Relaxed structures from a DFT study of anatase TiO2 with 1 Hf for Ti in 16 formula units; stress-free

They can include metastable forms, forms that only their symmetry keeps from distorting, and reference structures, such as a clean host or a free molecule. Many lattices were held, and may come from another functional. Learned potentials proposed many of the starting structures, and made any amorphous part.

A crystal, started in the anatase structure (HfTi15O32), relaxed in PBEsol with the lattice free:
{"group": "P-4m2", "cell": {"a": 7.566, "c": 9.628}, "sites": [["Hf", "1d", 0, 0, 0.5], ["O", "2e", 0, 0, 0.2819], ["O", "2f", 0.5, 0.5, 0.2936], ["O", "2g", 0, 0.5, 0.2849], ["O", "2g", 0, 0.5, 0.7051], ["O", "4j", 0, 0.2521, 0.0397], ["O", "4j", 0, 0.2587, 0.4489], ["O", "4k", 0.2501, 0.5, 0.5434], ["O", "4k", 0.2511, 0.5, 0.9573], ["O", "8l", 0.2507, 0.2515, 0.7945], ["Ti", "1c", 0.5, 0.5, 0.5], ["Ti", "2g", 0, 0.5, 0.4981], ["Ti", "4h", 0.2518, 0.2518, 0], ["Ti", "4j", 0, 0.2526, 0.2424], ["Ti", "4k", 0.25, 0.5, 0.7495]]}

A crystal, started in the anatase structure (HfTi15O32), relaxed in r2SCAN+rVV10 with the lattice free:
{"group": "P-4m2", "cell": {"a": 7.576, "c": 9.601}, "sites": [["Hf", "1d", 0, 0, 0.5], ["O", "2e", 0, 0, 0.2815], ["O", "2f", 0.5, 0.5, 0.2931], ["O", "2g", 0, 0.5, 0.2844], ["O", "2g", 0, 0.5, 0.7056], ["O", "4j", 0, 0.2521, 0.0393], ["O", "4j", 0, 0.2585, 0.4496], ["O", "4k", 0.2501, 0.5, 0.5428], ["O", "4k", 0.2511, 0.5, 0.9578], ["O", "8l", 0.2508, 0.2514, 0.794], ["Ti", "1c", 0.5, 0.5, 0.5], ["Ti", "2g", 0, 0.5, 0.4979], ["Ti", "4h", 0.2518, 0.2518, 0], ["Ti", "4j", 0, 0.2525, 0.2426], ["Ti", "4k", 0.2499, 0.5, 0.7494]]}

A crystal, started in the anatase structure (HfTi15O32), relaxed in LDA with the lattice free:
{"group": "P-4m2", "cell": {"a": 7.51, "c": 9.539}, "sites": [["Hf", "1d", 0, 0, 0.5], ["O", "2e", 0, 0, 0.2812], ["O", "2f", 0.5, 0.5, 0.2932], ["O", "2g", 0, 0.5, 0.2846], ["O", "2g", 0, 0.5, 0.7055], ["O", "4j", 0, 0.2522, 0.039], ["O", "4j", 0, 0.2588, 0.4489], ["O", "4k", 0.2501, 0.5, 0.543], ["O", "4k", 0.2512, 0.5, 0.9576], ["O", "8l", 0.2508, 0.2514, 0.7941], ["Ti", "1c", 0.5, 0.5, 0.5], ["Ti", "2g", 0, 0.5, 0.4981], ["Ti", "4h", 0.2517, 0.2517, 0], ["Ti", "4j", 0, 0.2525, 0.2423], ["Ti", "4k", 0.25, 0.5, 0.7495]]}
